Relaxed crystal structures

Ba3BiIr2O9 (C2/c), relaxed in r2SCAN:
{"group": "C2/c", "cell": {"a": 5.989, "b": 10.218, "c": 14.783, "beta": 92.26}, "sites": [["Ba", "4e", 0, 0.0057, 0.25], ["Ba", "8f", 0.0076, 0.3338, 0.5932], ["Bi", "4a", 0, 0, 0], ["Ir", "8f", 0.0159, 0.3354, 0.1665], ["O", "4e", 0, 0.493, 0.25], ["O", "8f", 0.0387, 0.1735, 0.0957], ["O", "8f", 0.1945, 0.4038, 0.4278], ["O", "8f", 0.2319, 0.0928, 0.8999], ["O", "8f", 0.2421, 0.2676, 0.262]]}

LiBa4AlMo2O12 (Fd-3m), relaxed in r2SCAN:
{"group": "Fd-3m", "origin": 2, "cell": {"a": 16.049}, "sites": [["Ba", "8a", 0.125, 0.125, 0.125], ["Ba", "8b", 0.375, 0.375, 0.375], ["Ba", "48f", 0.3744, 0.125, 0.125], ["Li", "16c", 0, 0, 0], ["Al", "16d", 0.5, 0.5, 0.5], ["Mo", "32e", 0.2506, 0.2506, 0.2506], ["O", "96g", 0.2521, 0.2521, 0.1349], ["O", "96g", 0.2512, 0.2512, 0.3767]]}

LiBa2Sr2AlMo2O12 (I41/amd), relaxed in r2SCAN:
{"group": "I4_1/amd", "origin": 2, "cell": {"a": 11.201, "c": 15.784}, "sites": [["Ba", "4a", 0, 0.75, 0.125], ["Ba", "4b", 0, 0.25, 0.375], ["Ba", "8e", 0, 0.25, 0.1232], ["Sr", "16g", 0.2508, 0.5008, 0.875], ["Li", "8c", 0, 0, 0], ["Al", "8d", 0, 0, 0.5], ["Mo", "16h", 0, 0.4995, 0.2494], ["O", "16h", 0, 0.4971, 0.1322], ["O", "16h", 0, 0.4976, 0.3768], ["O", "32i", 0.1207, 0.6126, 0.2518], ["O", "32i", 0.1274, 0.3732, 0.2506]]}

LiBa2Sr2AlMo2O12 (I41/amd), relaxed in HSEsol:
{"group": "I4_1/amd", "origin": 2, "cell": {"a": 11.078, "c": 15.616}, "sites": [["Ba", "4a", 0, 0.75, 0.125], ["Ba", "4b", 0, 0.25, 0.375], ["Ba", "8e", 0, 0.25, 0.1237], ["Sr", "16g", 0.2517, 0.5017, 0.875], ["Li", "8c", 0, 0, 0], ["Al", "8d", 0, 0, 0.5], ["Mo", "16h", 0, 0.5, 0.2492], ["O", "16h", 0, 0.4972, 0.1324], ["O", "16h", 0, 0.4976, 0.3763], ["O", "32i", 0.1205, 0.6127, 0.2519], ["O", "32i", 0.1268, 0.3736, 0.2507]]}
